Relaxed structures from a DFT study of interstitial As in SiC (P63mc)

They can include metastable forms and reference structures, such as a clean host or a free molecule. Learned potentials proposed many of the starting structures, and made any amorphous part.

A periodic cell (AsC48Si48, charge -3), relaxed in r2SCAN:
97
Lattice="0 0 10.0772 9.2335 5.3309 0 0 10.6619 0" pbc="T T T"
Si 6.182 5.326 0.006
Si 3.153 5.425 0.003
Si 1.544 7.988 0.002
Si 4.677 7.985 0.011
Si 3.106 10.554 0.007
Si 6.14 10.657 0.005
Si 9.173 10.756 0.003
Si 7.647 13.314 0.011
Si 9.218 15.882 0.005
As 1.542 1.704 0.629
C 6.176 5.302 1.897
C 3.148 5.371 1.895
C 1.546 7.955 1.892
C 4.662 7.964 1.892
C 7.725 7.981 1.888
C 3.113 10.536 1.937
C 6.147 10.634 1.894
C 9.177 10.702 1.894
C 4.601 13.313 1.888
C 7.663 13.294 1.891
C 9.211 15.862 1.938
Si 1.544 4.461 2.395
Si 4.618 4.429 2.529
Si 3.109 7.105 2.527
Si 6.185 7.079 2.517
Si 4.643 9.71 2.545
Si 7.702 9.757 2.527
Si 6.136 12.41 2.516
Si 9.213 12.437 2.527
Si 7.68 15.04 2.545
Si 0.005 1.707 2.557
Si 1.543 9.713 2.551
Si 3.084 12.37 2.561
C 1.544 2.683 2.767
C 4.611 4.423 4.425
C 1.544 4.573 4.436
C 3.094 7.137 4.412
C 6.147 7.081 4.412
C 4.657 9.735 4.427
C 1.544 9.767 4.436
C 7.71 9.754 4.423
C 6.176 12.412 4.41
C 9.229 12.467 4.414
C 7.665 15.065 4.427
C 9.133 7.025 4.482
C 3.187 12.357 4.484
Si 1.544 2.673 4.755
Si 6.149 5.309 5.044
Si 0.023 5.359 5.032
Si 3.067 5.359 5.032
Si 1.546 8 5.042
Si 4.634 7.981 5.045
Si 6.176 10.64 5.043
Si 7.689 13.311 5.044
Si 7.686 7.961 5.053
Si 3.121 10.629 5.053
Si 4.639 13.292 5.053
Si 9.203 15.962 5.053
C 1.546 2.656 6.89
C 6.163 5.323 6.932
C 3.097 5.364 6.902
C 1.546 8 6.927
C 4.635 7.987 6.928
C 7.681 7.987 6.923
C 3.108 10.621 6.91
C 6.161 10.654 6.931
C 9.226 10.695 6.902
C 4.644 13.317 6.923
C 7.689 13.318 6.927
C 9.216 15.952 6.91
Si 0.002 3.571 7.48
Si 3.09 3.57 7.482
Si 1.546 6.226 7.536
Si 1.547 11.513 7.49
Si 4.637 6.22 7.565
Si 7.715 6.209 7.554
Si 3.095 8.866 7.573
Si 6.17 8.88 7.573
Si 4.61 11.54 7.555
Si 7.688 11.551 7.565
Si 6.156 14.21 7.573
Si 9.231 14.196 7.573
C 3.243 3.748 9.303
C 9.084 9.079 9.3
C 1.545 11.092 9.253
C 1.546 6.255 9.423
C 4.697 6.261 9.45
C 6.144 3.557 9.463
C 7.735 6.206 9.453
C 3.14 8.791 9.462
C 6.182 8.888 9.463
C 4.591 11.537 9.453
C 7.626 11.594 9.45
C 9.186 14.121 9.461
Si 1.547 3.674 10.033
Si 4.559 2.672 10.072
Si 7.768 8.001 10.073

A periodic cell (AsC48Si48, charge -1), relaxed in r2SCAN:
97
Lattice="0 0 10.0772 9.2335 5.3309 0 0 10.6619 0" pbc="T T T"
Si 4.613 7.91 0.004
Si 7.622 7.985 0.015
Si 7.738 13.346 0.003
Si 2.934 5.191 0.062
Si 1.061 3.512 0.591
C 0.015 0.016 1.891
C 6.169 5.33 1.889
C 1.544 7.987 1.887
C 4.621 7.983 1.889
C 7.667 7.989 1.913
C 3.089 10.615 1.881
C 6.16 10.652 1.879
C 9.197 10.693 1.922
C 4.657 13.34 1.876
C 7.709 13.338 1.885
C 3.104 5.34 1.955
C 1.395 2.737 2.264
Si 3.046 1.79 2.423
Si 4.634 4.444 2.527
Si 3.093 7.109 2.528
Si 6.14 7.096 2.534
Si 1.546 9.764 2.516
Si 4.627 9.754 2.514
Si 7.681 9.772 2.544
Si 6.173 12.431 2.509
Si 9.228 12.456 2.534
Si 7.699 15.104 2.513
Si 9.165 7.091 2.625
Si 1.545 4.529 2.653
C 4.624 4.431 4.419
C 0.008 7.11 4.423
C 3.084 7.118 4.415
C 6.151 7.093 4.425
C 1.539 9.77 4.407
C 4.639 9.757 4.401
C 7.712 9.755 4.433
C 3.086 12.428 4.381
C 6.18 12.413 4.393
C 7.689 15.089 4.404
C 1.545 4.491 4.512
C 9.19 7.07 4.495
Si 1.536 2.66 5.026
Si 6.158 5.318 5.047
Si 1.549 7.998 5.038
Si 4.624 7.986 5.044
Si 6.173 10.643 5.033
Si 3.1 10.655 5.002
Si 4.635 13.298 4.997
Si 7.701 13.318 5.031
Si 9.219 15.963 5.048
Si 0.002 5.341 5.079
Si 3.097 5.352 5.056
Si 7.684 7.979 5.076
C 1.559 2.643 6.95
C 3.1 5.341 6.912
C 6.169 5.316 6.934
C 1.554 7.987 6.917
C 4.637 7.97 6.925
C 3.121 10.625 6.876
C 6.187 10.633 6.916
C 4.675 13.284 6.863
C 7.718 13.31 6.913
C 9.227 15.954 6.91
C 0.005 5.327 6.951
C 7.702 7.985 6.95
Si 3.162 3.548 7.454
Si 3.104 8.851 7.548
Si 1.564 11.474 7.468
Si 4.652 11.519 7.521
Si 6.19 14.2 7.548
Si 0.005 3.549 7.592
Si 1.555 6.214 7.553
Si 4.627 6.194 7.595
Si 7.71 6.207 7.564
Si 0.02 8.864 7.562
Si 6.162 8.861 7.574
Si 7.702 11.547 7.565
C 3.449 3.599 9.234
C 1.612 11.213 9.278
C 1.521 6.246 9.424
C 3.127 8.784 9.44
C 8.976 9.018 9.443
C 4.689 11.49 9.412
C 6.269 14.225 9.44
C 4.597 6.153 9.482
C 7.718 6.22 9.459
C 6.107 8.844 9.464
C 0.034 8.871 9.459
C 7.662 11.608 9.452
As 2.387 2.129 9.966
Si 6.155 5.316 10.075
Si 1.565 7.984 10.069
Si 3.171 10.514 10.062
Si 0.015 10.65 10.073
Si 6.183 10.621 10.069
Si 9.184 10.78 10.062
Si 4.788 13.304 10.052

A periodic cell (AsC48Si48, charge +1), relaxed in r2SCAN:
97
Lattice="0 0 10.0772 9.2335 5.3309 0 0 10.6619 0" pbc="T T T"
As 9.155 6.109 0.041
Si 9.178 14.771 0.882
C 7.765 13.406 1.823
C 1.572 2.688 1.87
C 4.629 2.69 1.865
C 0.002 5.342 1.866
C 3.08 5.351 1.868
C 6.175 5.35 1.881
C 1.513 8.036 1.851
C 4.613 8.02 1.869
C 7.661 8.03 1.871
C 3.073 10.671 1.891
C 6.164 10.697 1.866
Si 0.001 1.761 2.429
C 0.034 10.5 2.39
Si 3.087 1.795 2.515
Si 1.546 4.45 2.508
Si 4.61 4.462 2.506
Si 0.017 7.085 2.539
Si 3.097 7.115 2.505
Si 6.15 7.136 2.513
Si 4.631 9.795 2.511
Si 7.691 9.79 2.508
Si 6.147 12.461 2.495
Si 7.601 4.46 2.708
Si 1.65 9.758 2.708
C 0.002 1.791 4.382
C 4.606 4.448 4.389
C 1.537 4.458 4.391
C 0.005 7.13 4.415
C 3.081 7.112 4.392
C 6.156 7.112 4.401
C 4.638 9.78 4.395
C 7.702 9.795 4.388
C 3.085 12.44 4.404
C 6.168 12.453 4.383
C 7.638 4.428 4.531
C 1.619 9.748 4.54
Si 1.532 2.676 5.006
Si 4.618 2.676 5.019
Si 0.004 5.337 5.023
Si 3.075 5.335 5.016
Si 4.624 8.005 5.023
Si 7.707 8.015 5
Si 0.013 10.666 5.019
Si 6.168 10.67 5.014
Si 6.109 5.345 5.058
Si 1.564 7.983 5.077
Si 3.132 10.672 5.069
Si 7.687 13.318 5.071
C 1.543 2.69 6.886
C 4.622 2.674 6.905
C 0.002 5.343 6.904
C 3.08 5.34 6.899
C 6.124 5.341 6.909
C 9.229 5.345 6.938
C 1.545 7.986 6.944
C 4.613 8.005 6.908
C 7.689 8.036 6.87
C 3.105 10.674 6.925
C 6.151 10.678 6.898
C 7.695 13.321 6.941
Si 1.563 0.916 7.49
Si 0 3.565 7.519
Si 3.085 3.567 7.529
Si 6.151 3.568 7.528
Si 1.546 6.203 7.541
Si 4.607 6.232 7.548
Si 7.655 6.264 7.463
Si 3.084 8.896 7.539
Si 6.147 8.905 7.527
Si 7.691 11.535 7.532
Si 0.007 8.885 7.556
Si 4.623 11.566 7.551
C 1.669 1.004 9.33
C 7.478 6.403 9.277
C 3.116 3.581 9.424
C 6.165 3.558 9.425
C 1.578 6.13 9.432
C 4.606 6.231 9.447
C 0.02 8.552 9.402
C 3.07 8.88 9.435
C 6.097 8.939 9.423
C 9.229 8.909 9.415
C 7.655 11.466 9.426
C 4.605 11.568 9.449
Si 6.149 5.348 10.047
Si 1.623 7.862 9.997
Si 7.628 8.101 10.046
Si 7.614 13.198 9.963
Si 1.579 2.74 10.054
Si 4.61 2.673 10.056
Si 0 5.322 10.054
Si 3.108 5.313 10.061
Si 4.615 8.005 10.058
Si 3.063 10.662 10.064
Si 6.11 10.66 10.06

A periodic cell (AsC48Si48, charge +3), relaxed in r2SCAN:
97
Lattice="0 0 10.0772 9.2335 5.3309 0 0 10.6619 0" pbc="T T T"
As 0 0.803 0.206
Si 0.001 8.997 1.097
C 1.48 8.055 1.828
C 7.752 13.386 1.827
C 1.583 2.705 1.888
C 4.634 2.7 1.863
C 3.067 5.365 1.863
C 6.133 5.365 1.875
C 4.601 8.03 1.863
C 7.653 8.034 1.888
C 3.101 10.696 1.874
C 6.166 10.697 1.861
C 9.232 10.658 1.867
C 0.003 10.569 2.02
Si 3.1 1.817 2.521
Si 0 1.87 2.485
Si 1.552 4.461 2.523
Si 4.592 4.469 2.514
Si 3.1 7.119 2.503
Si 6.132 7.148 2.521
Si 4.638 9.799 2.514
Si 7.677 9.792 2.523
Si 6.129 12.449 2.504
Si 7.551 4.5 2.641
Si 1.682 9.831 2.64
Si 9.23 12.344 2.591
C 3.084 1.792 4.402
C 1.536 4.461 4.401
C 4.609 4.461 4.394
C 3.063 7.133 4.384
C 6.147 7.122 4.402
C 9.232 7.124 4.384
C 4.622 9.792 4.394
C 7.694 9.792 4.402
C 6.167 12.464 4.385
C 9.232 12.452 4.427
C 7.679 4.457 4.46
C 1.552 9.789 4.459
Si 1.542 2.683 5.022
Si 4.616 2.687 5.022
Si -0.001 5.324 5.039
Si 3.072 5.345 5.019
Si 6.121 5.36 5.05
Si 4.616 8.017 5.021
Si 7.691 8.014 5.022
Si 3.111 10.692 5.049
Si 6.16 10.676 5.019
Si 0.001 0.033 5.052
Si 1.545 8.002 5.055
Si 7.687 13.333 5.056
C 0 0.011 6.947
C 1.541 2.677 6.905
C 4.618 2.675 6.903
C 3.083 5.344 6.897
C 6.144 5.344 6.915
C 1.539 8.002 6.935
C 4.615 8.005 6.902
C 7.692 8.008 6.905
C 3.09 10.675 6.915
C 6.15 10.673 6.897
C 9.232 10.667 6.907
C 7.694 13.332 6.935
Si 1.556 0.905 7.513
Si 0 3.561 7.532
Si 3.083 3.568 7.527
Si 6.14 3.569 7.522
Si 1.544 6.201 7.518
Si 4.611 6.234 7.538
Si 7.679 6.235 7.514
Si 3.095 8.899 7.521
Si 6.151 8.898 7.528
Si 7.689 11.531 7.518
Si 4.624 11.565 7.538
Si 0 8.893 7.551
C 0.002 3.574 9.424
C 3.109 3.576 9.424
C 6.141 3.555 9.422
C 1.569 6.142 9.414
C 4.62 6.228 9.437
C 7.575 6.284 9.392
C 0.002 8.665 9.439
C 3.095 8.885 9.42
C 6.125 8.908 9.425
C 7.665 11.474 9.414
C 1.659 11.615 9.394
C 4.618 11.56 9.437
Si 1.654 7.874 9.912
Si 7.581 13.205 9.91
Si -0.001 5.323 10.048
Si 1.579 2.748 10.069
Si 4.602 2.664 10.052
Si 3.107 5.316 10.052
Si 6.13 5.324 10.06
Si 4.631 7.997 10.053
Si 7.657 8.078 10.069
Si 6.124 10.648 10.052
Si 3.103 10.654 10.06

A periodic cell (AsC48Si48, charge +5), relaxed in r2SCAN:
97
Lattice="0 0 10.0772 9.2335 5.3309 0 0 10.6619 0" pbc="T T T"
Si 6.177 3.569 1.248
C 0.07 0.044 1.912
C 1.586 2.703 1.867
C 4.689 2.709 1.853
C 6.191 5.294 1.85
C 0.01 5.358 1.866
C 3.074 5.373 1.866
C 1.555 8.031 1.866
C 4.643 7.995 1.866
C 7.732 8 1.867
C 6.185 10.639 1.866
C 3.128 10.687 1.866
C 7.675 13.38 1.85
Si 0.05 1.841 2.533
Si 3.074 1.777 2.525
Si 1.545 4.477 2.52
Si 0.062 7.106 2.525
Si 3.093 7.144 2.52
Si 6.184 7.171 2.526
Si 1.615 9.787 2.533
Si 4.643 9.765 2.521
Si 7.731 9.775 2.521
Si 4.496 4.542 2.632
Si 7.848 4.537 2.647
Si 6.174 12.284 2.635
C 0.036 1.8 4.403
C 3.119 1.805 4.395
C 1.565 4.47 4.398
C 4.636 4.469 4.445
C 0.019 7.135 4.395
C 3.102 7.13 4.398
C 6.186 7.115 4.395
C 1.573 9.799 4.403
C 4.649 9.787 4.399
C 7.723 9.787 4.399
C 6.185 12.447 4.448
C 7.735 4.468 4.456
Si 0.064 0.041 5.049
Si 1.57 2.699 5.023
Si 4.637 2.681 5.049
Si 0.025 5.345 5.024
Si 3.076 5.372 5.049
Si 6.181 5.365 5.049
Si 1.573 8.021 5.023
Si 4.639 8.015 5.025
Si 7.73 8.018 5.025
Si 6.187 10.643 5.05
Si 3.119 10.678 5.022
Si 7.735 13.336 5.049
C 0.042 0.027 6.926
C 1.571 2.689 6.903
C 4.646 2.685 6.938
C 0.033 5.351 6.904
C 3.1 5.358 6.918
C 6.186 5.356 6.939
C 1.574 8.014 6.903
C 4.648 8.019 6.905
C 7.724 8.021 6.905
C 3.112 10.682 6.903
C 6.187 10.671 6.918
C 7.729 13.344 6.939
Si 1.589 0.92 7.508
Si 0.032 3.577 7.527
Si 3.089 3.588 7.515
Si 6.187 3.575 7.484
Si 1.562 6.243 7.535
Si 4.625 6.258 7.516
Si 7.741 6.261 7.495
Si 0.058 8.908 7.492
Si 3.112 8.905 7.526
Si 6.185 8.897 7.536
Si 4.648 11.547 7.515
Si 7.73 11.541 7.515
C 1.603 0.93 9.425
C 0.033 3.577 9.429
C 3.076 3.59 9.418
C 1.567 6.242 9.435
C 4.618 6.265 9.418
C 7.732 6.282 9.411
C 0.069 8.886 9.408
C 3.112 8.906 9.429
C 6.186 8.901 9.436
C 4.644 11.535 9.418
C 7.732 11.529 9.417
C 6.189 3.576 9.493
Si 4.502 2.602 9.925
Si 6.165 5.502 9.935
Si 7.847 13.249 9.933
As 0.047 0.026 10.064
Si 1.549 2.712 10.064
Si 0.05 5.337 10.058
Si 3.093 5.361 10.054
Si 1.618 7.996 10.063
Si 4.643 8.039 10.058
Si 7.731 8.068 10.064
Si 3.117 10.652 10.063
Si 6.185 10.663 10.055

A periodic cell (AsC48Si48, charge -2, atomic moments summing to 0.5 μB), relaxed in r2SCAN:
97
Lattice="0 0 10.0772 9.2335 5.3309 0 0 10.6619 0" pbc="T T T"
Si 4.552 2.668 0
Si 6.182 5.327 0.004
Si 3.169 5.442 0.002
Si 1.544 7.989 0.002
Si 4.681 7.989 0.013
Si 7.771 7.998 0
Si 3.115 10.557 0.013
Si 6.14 10.66 0.003
Si 9.157 10.773 0.004
Si 7.643 13.319 0.013
Si 9.211 15.887 0.012
As 1.558 1.758 0.583
C 6.176 5.308 1.895
C 3.145 5.364 1.894
C 1.546 7.962 1.892
C 4.656 7.97 1.895
C 7.728 7.98 1.898
C 3.104 10.565 1.939
C 6.148 10.639 1.893
C 9.18 10.696 1.893
C 4.599 13.313 1.898
C 7.67 13.302 1.895
C 9.222 15.898 1.939
Si 1.543 4.442 2.361
C 1.543 2.615 2.498
Si 4.624 4.431 2.528
Si 3.104 7.105 2.527
Si 6.178 7.081 2.519
Si 4.64 9.72 2.543
Si 7.697 9.76 2.527
Si 6.143 12.414 2.518
Si 9.218 12.437 2.527
Si 7.684 15.051 2.542
Si 9.212 7.039 2.602
Si 1.544 9.72 2.551
Si 3.11 12.37 2.6
C 4.617 4.42 4.422
C 1.544 4.473 4.397
C 0.003 7.118 4.412
C 3.085 7.119 4.411
C 6.152 7.079 4.413
C 4.647 9.739 4.426
C 1.544 9.763 4.437
C 7.704 9.75 4.42
C 6.17 12.41 4.412
C 7.674 15.069 4.425
C 9.172 7.048 4.495
C 3.148 12.38 4.494
Si 1.544 2.648 4.967
Si 0.024 5.334 5.013
Si 3.066 5.334 5.013
Si 6.152 5.307 5.047
Si 1.545 7.994 5.046
Si 4.629 7.977 5.045
Si 6.172 10.639 5.046
Si 7.694 13.307 5.045
Si 7.68 7.967 5.057
Si 3.112 10.625 5.059
Si 4.643 13.298 5.057
Si 9.211 15.956 5.059
C 1.545 2.653 6.93
C 6.163 5.321 6.933
C 0 5.361 6.886
C 3.09 5.361 6.886
C 1.545 8.001 6.931
C 4.633 7.988 6.927
C 7.679 7.985 6.923
C 3.107 10.623 6.916
C 6.161 10.652 6.932
C 4.644 13.315 6.922
C 7.691 13.319 6.927
C 9.217 15.954 6.917
Si 3.113 3.584 7.49
Si 1.546 6.226 7.532
Si 9.212 8.915 7.489
Si 1.546 11.491 7.513
Si 4.636 6.22 7.559
Si 7.711 6.208 7.559
Si 3.096 8.863 7.579
Si 6.167 8.88 7.577
Si 4.614 11.539 7.559
Si 7.69 11.552 7.559
Si 6.158 14.209 7.577
Si 9.23 14.194 7.58
C 3.261 3.772 9.293
C 9.066 9.099 9.293
C 1.545 11.05 9.273
C 1.546 6.247 9.423
C 4.703 6.269 9.447
C 7.622 11.601 9.447
C 6.14 3.557 9.468
C 7.735 6.208 9.453
C 3.142 8.791 9.469
C 6.185 8.89 9.469
C 4.591 11.538 9.452
C 9.184 14.123 9.469
Si 1.545 3.719 9.972

A periodic cell (AsC48Si48, atomic moments summing to 0.4 μB), relaxed in r2SCAN:
97
Lattice="0 0 10.0772 9.2335 5.3309 0 0 10.6619 0" pbc="T T T"
Si 3.06 5.278 0.011
Si 6.179 5.318 -0.001
Si 4.617 7.933 0.005
Si 7.594 7.984 0.007
Si 7.736 13.352 0.002
Si 0.899 3.401 0.654
C 0.02 0.015 1.892
C 3.085 5.314 1.917
C 6.17 5.325 1.887
C 1.546 7.979 1.885
C 4.621 7.977 1.888
C 7.672 7.99 1.908
C 3.088 10.613 1.877
C 6.161 10.653 1.881
C 9.215 10.665 1.903
C 4.656 13.337 1.876
C 7.711 13.329 1.885
C 1.392 2.743 2.3
Si 3.055 1.781 2.433
Si 4.636 4.434 2.524
Si 0.001 7.12 2.529
Si 3.089 7.101 2.522
Si 6.141 7.091 2.532
Si 1.549 9.758 2.517
Si 4.625 9.753 2.516
Si 7.676 9.769 2.546
Si 6.171 12.432 2.514
Si 7.703 15.099 2.515
Si 9.156 7.077 2.648
Si 1.546 4.528 2.682
C 4.623 4.433 4.415
C 0.009 7.105 4.417
C 3.088 7.113 4.409
C 6.156 7.093 4.421
C 1.543 9.765 4.408
C 4.641 9.757 4.4
C 7.713 9.755 4.431
C 3.085 12.428 4.385
C 6.177 12.416 4.396
C 7.694 15.087 4.403
C 1.55 4.494 4.526
C 9.19 7.066 4.507
Si 1.538 2.658 5.036
Si 6.162 5.316 5.04
Si 1.551 7.993 5.035
Si 4.628 7.988 5.036
Si 6.173 10.646 5.033
Si 3.102 10.653 5.002
Si 4.632 13.3 5.001
Si 7.702 13.316 5.028
Si -0.001 5.342 5.081
Si 3.106 5.354 5.06
Si 7.683 7.98 5.078
Si 9.223 15.956 5.052
C 3.108 5.343 6.917
C 6.176 5.317 6.926
C 1.556 7.98 6.919
C 4.639 7.973 6.919
C 0 10.622 6.912
C 3.122 10.625 6.876
C 6.183 10.638 6.916
C 4.669 13.294 6.872
C 7.72 13.313 6.911
C 1.561 2.646 6.957
C 0.004 5.326 6.953
C 7.7 7.985 6.951
Si 3.156 3.554 7.464
Si 3.105 8.851 7.541
Si 1.568 11.476 7.466
Si 4.649 11.525 7.522
Si 6.191 14.202 7.541
Si 0.003 3.546 7.577
Si 1.558 6.206 7.551
Si 4.641 6.201 7.571
Si 7.716 6.205 7.557
Si 0.022 8.862 7.558
Si 6.16 8.868 7.566
Si 7.699 11.551 7.556
C 3.406 3.617 9.266
C 1.619 11.234 9.28
C 1.538 6.207 9.44
C 3.12 8.777 9.434
C 8.955 9.035 9.432
C 4.679 11.505 9.414
C 7.658 11.617 9.446
C 6.263 14.23 9.434
C 4.634 6.179 9.466
C 7.725 6.225 9.454
C 0.038 8.869 9.456
C 6.099 8.86 9.457
As 2.386 2.147 9.997
Si 9.169 10.789 10.05
Si 1.563 7.975 10.073
Si 3.169 10.511 10.058
Si 0.023 10.65 10.071
Si 6.175 10.636 10.071
Si 4.785 13.313 10.055

A periodic cell (AsC48Si48, charge +2, atomic moments summing to 0.6 μB), relaxed in r2SCAN:
97
Lattice="0 0 10.0772 9.2335 5.3309 0 0 10.6619 0" pbc="T T T"
As 9.215 6.052 0.136
Si 9.23 14.527 1.013
C 1.47 8.077 1.818
C 7.768 13.41 1.815
C 1.575 2.7 1.879
C 4.631 2.701 1.862
C 0.001 5.339 1.864
C 3.069 5.368 1.862
C 6.154 5.361 1.878
C 4.605 8.032 1.862
C 7.659 8.032 1.878
C 3.084 10.69 1.881
C 6.166 10.701 1.861
C 0.011 10.536 2.299
Si 0 1.808 2.455
Si 3.092 1.813 2.518
Si 1.547 4.459 2.514
Si 4.599 4.473 2.509
Si 3.095 7.129 2.496
Si 6.14 7.145 2.517
Si 4.634 9.804 2.51
Si 7.685 9.792 2.513
Si 6.137 12.461 2.496
Si 0.001 7.057 2.558
Si 7.566 4.482 2.689
Si 1.672 9.81 2.692
C 3.082 1.788 4.402
C 1.536 4.462 4.394
C 4.606 4.458 4.39
C 0 7.129 4.416
C 3.067 7.129 4.38
C 6.15 7.12 4.401
C 9.232 7.129 4.387
C 4.627 9.79 4.392
C 7.697 9.795 4.393
C 6.167 12.46 4.38
C 7.653 4.443 4.508
C 1.583 9.772 4.512
Si 0.001 0.027 5.048
Si 1.534 2.683 5.015
Si 4.615 2.684 5.018
Si 0 5.332 5.028
Si 3.071 5.343 5.013
Si 4.619 8.015 5.019
Si 7.699 8.017 5.014
Si 6.163 10.674 5.014
Si 6.112 5.356 5.058
Si 1.552 7.994 5.067
Si 3.122 10.687 5.062
Si 7.684 13.325 5.065
C 1.543 2.686 6.895
C 4.621 2.674 6.902
C 0 5.338 6.904
C 3.082 5.343 6.894
C 6.133 5.344 6.914
C 9.232 5.342 6.949
C 1.542 7.992 6.937
C 4.613 8.005 6.902
C 7.689 8.019 6.891
C 3.099 10.676 6.919
C 6.15 10.675 6.895
C 7.693 13.323 6.936
Si 1.562 0.912 7.502
Si 0 3.56 7.526
Si 3.085 3.568 7.527
Si 6.146 3.568 7.523
Si 1.544 6.2 7.525
Si 4.609 6.233 7.543
Si 7.668 6.246 7.494
Si 3.089 8.899 7.526
Si 6.149 8.9 7.526
Si 7.69 11.53 7.524
Si 4.625 11.566 7.544
Si 0.002 8.884 7.552
C 7.538 6.334 9.339
C 1.675 0.986 9.355
C 0 3.567 9.422
C 3.113 3.577 9.423
C 6.154 3.554 9.421
C 1.575 6.127 9.418
C 4.615 6.228 9.442
C 0.008 8.578 9.405
C 3.083 8.883 9.423
C 6.117 8.915 9.423
C 7.66 11.462 9.418
C 4.616 11.561 9.443
Si 1.64 7.861 9.933
Si 7.597 13.196 9.929
Si 0 5.317 10.048
Si 1.579 2.738 10.061
Si 4.607 2.668 10.051
Si 3.11 5.313 10.053
Si 6.143 5.333 10.053
Si 4.625 8 10.051
Si 7.651 8.075 10.058
Si 6.119 10.648 10.053
Si 3.085 10.661 10.057

A periodic cell (AsC48Si48, charge +4, atomic moments summing to 0.3 μB), relaxed in r2SCAN:
97
Lattice="0 0 10.0772 9.2335 5.3309 0 0 10.6619 0" pbc="T T T"
Si 6.173 3.571 1.269
C 0.067 0.04 1.91
C 1.586 2.704 1.869
C 4.682 2.704 1.853
C 0.016 5.347 1.867
C 6.192 5.315 1.852
C 3.071 5.38 1.87
C 1.562 8.035 1.867
C 4.637 8.006 1.868
C 7.737 8.001 1.867
C 6.194 10.637 1.87
C 3.133 10.687 1.869
C 7.693 13.371 1.851
Si 0.045 1.84 2.528
Si 3.078 1.779 2.51
Si 1.544 4.473 2.519
Si 0.068 7.101 2.504
Si 3.09 7.15 2.517
Si 6.181 7.173 2.506
Si 1.615 9.785 2.526
Si 4.643 9.769 2.519
Si 7.736 9.768 2.516
Si 4.502 4.54 2.618
Si 7.831 4.528 2.636
Si 6.177 12.295 2.621
C 0.033 1.797 4.402
C 3.116 1.802 4.389
C 1.562 4.466 4.398
C 4.632 4.467 4.439
C 0.016 7.132 4.385
C 3.1 7.128 4.397
C 6.181 7.115 4.386
C 1.571 9.797 4.401
C 4.647 9.787 4.398
C 7.72 9.788 4.396
C 6.182 12.445 4.441
C 7.729 4.465 4.451
Si 0.059 0.036 5.043
Si 1.57 2.695 5.02
Si 4.636 2.68 5.045
Si 0.024 5.345 5.021
Si 3.075 5.368 5.046
Si 6.177 5.363 5.043
Si 1.569 8.017 5.018
Si 4.638 8.014 5.021
Si 7.725 8.017 5.017
Si 6.184 10.645 5.046
Si 3.117 10.678 5.02
Si 7.731 13.334 5.043
C 0.041 0.026 6.922
C 1.571 2.688 6.903
C 4.649 2.687 6.939
C 0.031 5.351 6.903
C 3.098 5.358 6.916
C 6.183 5.353 6.937
C 1.572 8.015 6.901
C 4.648 8.018 6.903
C 7.725 8.019 6.9
C 3.112 10.683 6.903
C 6.187 10.67 6.916
C 7.725 13.345 6.937
Si 1.587 0.919 7.511
Si 0.032 3.576 7.529
Si 3.09 3.588 7.519
Si 6.189 3.575 7.509
Si 1.562 6.243 7.537
Si 4.625 6.256 7.519
Si 7.738 6.259 7.497
Si 0.054 8.907 7.497
Si 3.112 8.905 7.529
Si 6.186 8.896 7.537
Si 4.651 11.548 7.519
Si 7.728 11.543 7.519
C 1.609 0.931 9.426
C 0.036 3.577 9.431
C 3.079 3.594 9.419
C 1.568 6.242 9.436
C 4.611 6.271 9.416
C 7.73 6.285 9.41
C 0.075 8.887 9.409
C 3.114 8.908 9.431
C 6.188 8.902 9.435
C 4.652 11.536 9.42
C 7.734 11.524 9.416
C 6.199 3.58 9.514
Si 4.498 2.601 9.952
Si 6.158 5.526 9.964
Si 7.865 13.237 9.963
As 0.048 0.03 10.062
Si 1.554 2.71 10.068
Si 0.048 5.338 10.062
Si 3.095 5.363 10.059
Si 1.615 7.998 10.067
Si 4.645 8.039 10.062
Si 7.731 8.066 10.067
Si 3.122 10.656 10.068
Si 6.191 10.663 10.058
